Relaxed structures: Pnnm FeP2(101) on I-4 Cu2ZnSnS4(100)

2 cells of FeP2(101) on 1 of Cu2ZnSnS4(100), with [010] along [010]; the film is strained by −4.0% and −4.1% in the plane and +1.4% along its normal. The learned potential PET-MAD placed the film on the substrate, for up to three pairs of terminations. DFT then relaxed up to 6 Å on each side of the interface, with the rest of the substrate held and the rest of the film rigid, and the same atoms of each slab alone.

The interface (18 Cu, 40 Fe, 80 P, 36 S, 9 Sn and 9 Zn atoms), relaxed in r2SCAN+rVV10:
192
Lattice="5.3958 0 0 0 10.7689 0 0 0 60.48" pbc="T T F"
S 1.843 4.797 6.533
S 3.369 6.274 6.637
Sn 2.123 8.341 7.747
Zn 5.387 5.524 7.923
Cu 2.264 3.329 8.122
Cu 0.347 10.395 8.512
S 1.499 1.409 9.055
S 4.068 4.079 9.208
S 4.008 9.297 9.22
S 1.252 6.74 9.431
Cu 2.706 5.37 10.526
Zn 2.773 10.751 10.519
Sn 0.036 2.68 10.61
Cu 5.345 8.118 10.673
S 4.066 6.667 11.877
S 1.294 9.521 11.888
S 4.011 1.289 12.004
S 1.458 4.083 11.986
Cu 0 0 13.283
Cu 2.698 2.692 13.283
Zn 0 5.385 13.283
Sn 2.698 8.077 13.283
S 1.393 1.3 14.553
S 3.968 4.085 14.588
S 1.305 6.684 14.71
S 4.125 9.469 14.676
Zn 2.698 0 15.981
Sn 0 2.692 15.981
Cu 2.698 5.385 15.981
Cu 0 8.077 15.981
S 4.091 6.684 17.251
S 1.27 9.469 17.286
S 4.003 1.3 17.408
S 1.428 4.085 17.374
Cu 0 0 18.679
Cu 2.698 2.692 18.679
Zn 0 5.385 18.679
Sn 2.698 8.077 18.679
S 1.393 1.3 19.949
S 3.968 4.085 19.984
S 1.305 6.684 20.106
S 4.125 9.469 20.072
Zn 2.698 0 21.377
Sn 0 2.692 21.377
Cu 2.698 5.385 21.377
Cu 0 8.077 21.377
S 4.091 6.684 22.647
S 1.27 9.469 22.682
S 4.003 1.3 22.804
S 1.428 4.085 22.769
Cu 0 0 24.075
Cu 2.698 2.692 24.075
Zn 0 5.385 24.075
Sn 2.698 8.077 24.075
S 1.403 1.261 25.338
S 3.981 4.041 25.388
S 1.274 6.704 25.491
S 4.12 9.523 25.452
Cu 2.591 5.286 26.72
Sn 5.307 2.533 26.776
Cu 0.144 8.264 26.765
Zn 2.684 10.75 26.819
S 3.975 6.866 27.698
S 1.477 3.804 28.108
S 1.362 9.528 28.238
S 3.931 1.248 28.375
Zn 5.313 5.336 28.723
Cu 0.25 0.277 29.593
Sn 3.144 8.257 29.578
Cu 2.175 2.124 30.049
S 3.661 4.443 30.052
S 1.233 6.711 30.08
P 0.421 2.523 31.617
P 0.405 7.913 31.646
P 4.58 10.589 31.613
P 4.546 5.257 31.77
Fe 1.099 0.576 31.996
Fe 3.855 3.258 32.036
Fe 3.849 8.633 31.974
P 3.117 1.29 32.23
Fe 1.123 5.958 32.16
P 1.88 9.394 32.264
P 1.84 3.972 32.403
P 3.095 6.658 32.495
P 0.418 1.243 33.963
P 4.537 3.926 34.001
P 4.55 9.318 33.986
P 0.43 6.639 34.057
Fe 3.823 1.933 34.39
Fe 1.129 4.626 34.44
Fe 3.833 7.344 34.434
Fe 1.145 10.009 34.37
P 1.841 2.638 34.835
P 3.123 10.724 34.816
P 3.117 5.332 34.863
P 1.854 8.041 34.86
P 4.537 2.669 36.372
P 0.422 5.363 36.395
P 4.543 8.06 36.405
P 0.428 10.749 36.366
Fe 3.83 0.679 36.817
Fe 1.133 3.375 36.816
Fe 3.83 6.064 36.817
Fe 1.133 8.759 36.816
P 1.843 1.379 37.242
P 3.12 4.075 37.24
P 1.843 6.764 37.242
P 3.12 9.459 37.24
P 4.54 1.417 38.798
P 0.423 4.113 38.796
P 4.54 6.802 38.798
P 0.423 9.498 38.796
Fe 1.133 2.12 39.223
Fe 3.83 4.809 39.223
Fe 1.133 7.505 39.223
Fe 3.83 10.193 39.223
P 1.843 0.125 39.649
P 3.12 2.82 39.646
P 1.843 5.509 39.649
P 3.12 8.204 39.646
P 4.54 0.163 41.204
P 0.423 2.858 41.203
P 4.54 5.547 41.204
P 0.423 8.243 41.203
Fe 1.133 0.865 41.63
Fe 3.83 3.554 41.63
Fe 1.133 6.25 41.63
Fe 3.83 8.939 41.63
P 3.12 1.565 42.053
P 1.843 4.255 42.056
P 3.12 6.95 42.053
P 1.843 9.639 42.056
P 0.423 1.604 43.609
P 4.54 4.293 43.611
P 0.423 6.988 43.609
P 4.54 9.677 43.611
Fe 3.83 2.3 44.036
Fe 1.133 4.995 44.036
Fe 3.83 7.684 44.036
Fe 1.133 10.38 44.036
P 3.12 0.311 44.459
P 1.843 3 44.462
P 3.12 5.695 44.459
P 1.843 8.384 44.462
P 0.423 0.349 46.016
P 4.54 3.038 46.018
P 0.423 5.734 46.016
P 4.54 8.423 46.018
Fe 3.83 1.045 46.443
Fe 1.133 3.741 46.443
Fe 3.83 6.43 46.443
Fe 1.133 9.125 46.443
P 1.843 1.745 46.869
P 3.12 4.441 46.866
P 1.843 7.13 46.869
P 3.12 9.825 46.866
P 4.54 1.784 48.424
P 0.423 4.479 48.423
P 4.54 7.168 48.424
P 0.423 9.864 48.423
Fe 1.133 2.486 48.85
Fe 3.83 5.175 48.85
Fe 1.133 7.871 48.85
Fe 3.83 10.559 48.85
P 1.843 0.491 49.275
P 3.12 3.186 49.273
P 1.843 5.875 49.275
P 3.12 8.571 49.273
P 4.55 0.49 50.829
P 0.413 3.185 50.826
P 4.55 5.875 50.829
P 0.413 8.569 50.826
Fe 1.125 1.212 51.219
Fe 3.837 3.9 51.222
Fe 1.125 6.596 51.219
Fe 3.837 9.285 51.222
P 3.122 1.893 51.673
P 1.841 4.589 51.67
P 3.122 7.278 51.673
P 1.841 9.973 51.67
P 0.4 1.833 53.396
P 4.564 4.523 53.402
P 0.4 7.218 53.396
P 4.564 9.908 53.402
Fe 3.786 2.548 53.571
Fe 1.178 5.243 53.57
Fe 3.786 7.932 53.571
Fe 1.178 10.628 53.57
P 3.098 0.613 53.992
P 1.867 3.308 53.981
P 3.098 5.997 53.992
P 1.867 8.692 53.981

The strained slab of Pnnm FeP2(101) alone (40 Fe and 80 P atoms), relaxed in r2SCAN+rVV10:
120
Lattice="5.3958 0 0 0 10.7689 0 0 0 35.84" pbc="T T F"
P 0.398 2.455 6.716
P 4.576 5.147 6.72
P 0.398 7.839 6.716
P 4.576 10.532 6.721
Fe 1.103 0.526 7.156
Fe 3.871 3.218 7.156
Fe 1.103 5.911 7.156
Fe 3.871 8.603 7.155
P 3.123 1.225 7.435
P 1.85 3.917 7.432
P 3.123 6.61 7.434
P 1.85 9.301 7.432
P 0.425 1.199 9.078
P 4.548 3.891 9.078
P 0.425 6.583 9.078
P 4.548 9.275 9.078
Fe 3.827 1.888 9.504
Fe 1.147 4.58 9.503
Fe 3.827 7.272 9.504
Fe 1.147 9.965 9.503
P 1.847 2.595 9.938
P 3.127 5.287 9.937
P 1.847 7.979 9.938
P 3.127 10.671 9.937
P 4.543 2.627 11.473
P 0.431 5.32 11.472
P 4.543 8.012 11.473
P 0.431 10.704 11.472
Fe 3.836 0.634 11.909
Fe 1.139 3.33 11.909
Fe 3.836 6.019 11.909
Fe 1.139 8.714 11.909
P 1.849 1.335 12.335
P 3.125 4.03 12.332
P 1.849 6.719 12.335
P 3.125 9.414 12.332
P 4.546 1.373 13.89
P 0.429 4.069 13.888
P 4.546 6.757 13.89
P 0.429 9.453 13.888
Fe 1.139 2.075 14.315
Fe 3.836 4.764 14.316
Fe 1.139 7.46 14.315
Fe 3.836 10.149 14.316
P 1.849 0.08 14.741
P 3.125 2.775 14.739
P 1.849 5.465 14.741
P 3.125 8.16 14.739
P 4.546 0.118 16.297
P 0.429 2.814 16.295
P 4.546 5.503 16.297
P 0.429 8.198 16.295
Fe 1.139 0.821 16.722
Fe 3.836 3.51 16.722
Fe 1.139 6.205 16.722
Fe 3.836 8.894 16.722
P 3.125 1.521 17.145
P 1.849 4.21 17.148
P 3.125 6.905 17.145
P 1.849 9.594 17.148
P 0.429 1.559 18.702
P 4.546 4.248 18.703
P 0.429 6.944 18.702
P 4.546 9.633 18.703
Fe 3.836 2.255 19.129
Fe 1.139 4.951 19.129
Fe 3.836 7.64 19.129
Fe 1.139 10.335 19.129
P 3.125 0.266 19.552
P 1.849 2.955 19.554
P 3.125 5.651 19.552
P 1.849 8.34 19.554
P 0.429 0.305 21.108
P 4.546 2.994 21.11
P 0.429 5.689 21.108
P 4.546 8.378 21.11
Fe 3.836 1 21.535
Fe 1.139 3.696 21.535
Fe 3.836 6.385 21.535
Fe 1.139 9.081 21.535
P 1.849 1.701 21.961
P 3.125 4.396 21.958
P 1.849 7.085 21.961
P 3.125 9.781 21.958
P 4.546 1.739 23.516
P 0.429 4.435 23.515
P 4.546 7.123 23.516
P 0.429 9.819 23.515
Fe 1.139 2.442 23.942
Fe 3.836 5.13 23.942
Fe 1.139 7.826 23.942
Fe 3.836 10.515 23.942
P 1.849 0.446 24.368
P 3.125 3.142 24.365
P 1.849 5.831 24.368
P 3.125 8.526 24.365
P 4.556 0.446 25.921
P 0.418 3.14 25.919
P 4.556 5.83 25.921
P 0.418 8.525 25.919
Fe 1.131 1.167 26.312
Fe 3.842 3.856 26.314
Fe 1.131 6.552 26.312
Fe 3.842 9.24 26.314
P 3.127 1.849 26.765
P 1.846 4.544 26.763
P 3.127 7.233 26.765
P 1.846 9.928 26.763
P 0.405 1.788 28.489
P 4.569 4.479 28.494
P 0.405 7.173 28.489
P 4.569 9.863 28.494
Fe 3.792 2.503 28.664
Fe 1.183 5.199 28.662
Fe 3.792 7.888 28.664
Fe 1.183 10.583 28.662
P 3.103 0.568 29.084
P 1.872 3.263 29.073
P 3.103 5.953 29.084
P 1.872 8.648 29.073

The interface (18 Cu, 40 Fe, 80 P, 36 S, 9 Sn and 9 Zn atoms), relaxed in r2SCAN+rVV10:
192
Lattice="5.3958 0 0 0 10.7689 0 0 0 61.44" pbc="T T F"
S 1.429 9.623 6.649
S 3.938 6.584 6.713
Sn 2.661 8.156 7.962
Zn 5.148 5.97 8.413
Cu 0.255 10.191 8.355
Cu 2.686 2.675 9.18
S 1.24 1.166 9.506
S 4.138 4.163 9.559
S 4.058 9.38 9.637
S 1.423 6.748 9.656
Cu 2.729 5.372 10.933
Cu 0.019 8.05 10.917
Zn 2.709 10.719 10.931
Sn 0.029 2.676 11.022
S 4.102 6.687 12.233
S 1.262 9.462 12.271
S 3.975 1.28 12.396
S 1.463 4.11 12.367
Cu 0 0 13.659
Cu 2.698 2.692 13.659
Zn 0 5.385 13.659
Sn 2.698 8.077 13.659
S 1.393 1.3 14.93
S 3.968 4.085 14.964
S 1.305 6.684 15.087
S 4.125 9.469 15.052
Zn 2.698 0 16.357
Sn 0 2.692 16.357
Cu 2.698 5.385 16.357
Cu 0 8.077 16.357
S 4.091 6.684 17.628
S 1.27 9.469 17.662
S 4.003 1.3 17.785
S 1.428 4.085 17.75
Cu 0 0 19.055
Cu 2.698 2.692 19.055
Zn 0 5.385 19.055
Sn 2.698 8.077 19.055
S 1.393 1.3 20.326
S 3.968 4.085 20.36
S 4.125 9.469 20.448
S 1.305 6.684 20.483
Zn 2.698 0 21.753
Sn 0 2.692 21.753
Cu 2.698 5.385 21.753
Cu 0 8.077 21.753
S 4.091 6.684 23.024
S 1.428 4.085 23.146
S 1.27 9.469 23.058
S 4.003 1.3 23.181
Cu 0 0 24.451
Cu 2.698 2.692 24.451
Zn 0 5.385 24.451
Sn 2.698 8.077 24.451
S 1.39 1.313 25.696
S 3.956 4.101 25.737
S 4.166 9.438 25.847
S 1.263 6.692 25.882
Sn 0.065 2.778 27.111
Cu 2.578 5.307 27.114
Zn 2.71 10.767 27.094
Cu 5.363 8.053 27.288
S 3.987 6.535 28.377
S 1.473 9.384 28.422
S 3.961 1.463 28.479
S 1.442 4.04 28.706
Cu 5.285 10.617 29.225
Cu 2.649 2.621 30.02
Zn 5.318 5.341 29.951
Sn 2.825 7.852 30.127
S 0.482 7.439 30.815
S 3.768 10.167 30.91
P 3.123 2.022 32.117
P 4.924 4.407 32.124
P 3.486 7.037 32.539
P 4.794 9.713 32.683
Fe 0.123 7.745 33.033
Fe 2.819 10.579 32.992
Fe 5.203 2.479 33.096
Fe 2.882 4.975 33.089
P 0.762 0.527 33.316
P 0.856 5.762 33.294
P 2.101 8.53 33.391
P 1.826 3.125 33.463
P 3.474 0.377 34.975
P 4.702 3.045 35.048
P 3.483 5.722 34.984
P 4.764 8.422 35.001
Fe 0.059 1.04 35.409
Fe 2.72 3.732 35.43
Fe 0.085 6.422 35.374
Fe 2.772 9.148 35.41
P 2.041 1.746 35.839
P 2.065 7.151 35.819
P 0.779 9.837 35.837
P 0.753 4.449 35.851
P 4.744 1.787 37.382
P 3.458 4.485 37.386
P 4.749 7.173 37.368
P 3.47 9.872 37.386
Fe 2.755 2.492 37.813
Fe 0.059 5.187 37.813
Fe 2.755 7.876 37.813
Fe 0.059 10.572 37.813
P 2.045 0.503 38.237
P 0.768 3.192 38.239
P 2.045 5.887 38.237
P 0.768 8.576 38.239
P 4.744 0.541 39.793
P 3.465 3.23 39.794
P 4.744 5.926 39.793
P 3.465 8.615 39.794
Fe 2.755 1.237 40.22
Fe 0.059 3.933 40.22
Fe 2.755 6.622 40.22
Fe 0.059 9.317 40.22
P 0.768 1.938 40.646
P 2.045 4.633 40.643
P 0.768 7.322 40.646
P 2.045 10.017 40.643
P 3.465 1.976 42.201
P 4.744 4.671 42.2
P 3.465 7.36 42.201
P 4.744 10.056 42.2
Fe 0.059 2.678 42.627
Fe 2.755 5.367 42.627
Fe 0.059 8.063 42.627
Fe 2.755 10.752 42.627
P 2.045 3.378 43.05
P 2.045 8.763 43.05
P 0.768 0.683 43.052
P 0.768 6.067 43.052
P 3.465 0.721 44.608
P 4.744 3.417 44.606
P 3.465 6.106 44.608
P 4.744 8.801 44.606
Fe 0.059 1.424 45.033
Fe 2.755 4.112 45.033
Fe 0.059 6.808 45.033
Fe 2.755 9.497 45.033
P 2.045 2.124 45.456
P 0.768 4.813 45.459
P 2.045 7.508 45.456
P 0.768 10.197 45.459
P 4.744 2.162 47.013
P 3.465 4.851 47.014
P 4.744 7.547 47.013
P 3.465 10.236 47.014
Fe 0.059 0.169 47.44
Fe 2.755 2.858 47.44
Fe 0.059 5.553 47.44
Fe 2.755 8.242 47.44
P 2.045 0.869 47.863
P 0.768 3.558 47.866
P 2.045 6.254 47.863
P 0.768 8.943 47.866
P 4.744 0.908 49.419
P 3.465 3.596 49.421
P 4.744 6.292 49.419
P 3.465 8.981 49.421
Fe 2.755 1.603 49.847
Fe 0.059 4.299 49.847
Fe 2.755 6.988 49.847
Fe 0.059 9.683 49.847
P 0.768 2.304 50.272
P 2.045 4.999 50.27
P 0.768 7.688 50.272
P 2.045 10.383 50.27
P 3.475 2.303 51.825
P 4.734 4.998 51.823
P 3.475 7.687 51.825
P 4.734 10.382 51.823
Fe 2.762 0.329 52.218
Fe 0.051 3.025 52.216
Fe 2.762 5.713 52.218
Fe 0.051 8.409 52.216
P 0.766 1.017 52.667
P 2.047 3.706 52.67
P 0.766 6.401 52.667
P 2.047 9.091 52.67
P 3.489 0.951 54.398
P 4.721 3.646 54.393
P 3.489 6.336 54.398
P 4.721 9.03 54.393
Fe 0.103 1.671 54.567
Fe 2.711 4.361 54.568
Fe 0.103 7.056 54.567
Fe 2.711 9.745 54.568
P 2.023 2.426 54.988
P 0.792 5.12 54.978
P 2.023 7.81 54.988
P 0.792 10.505 54.978
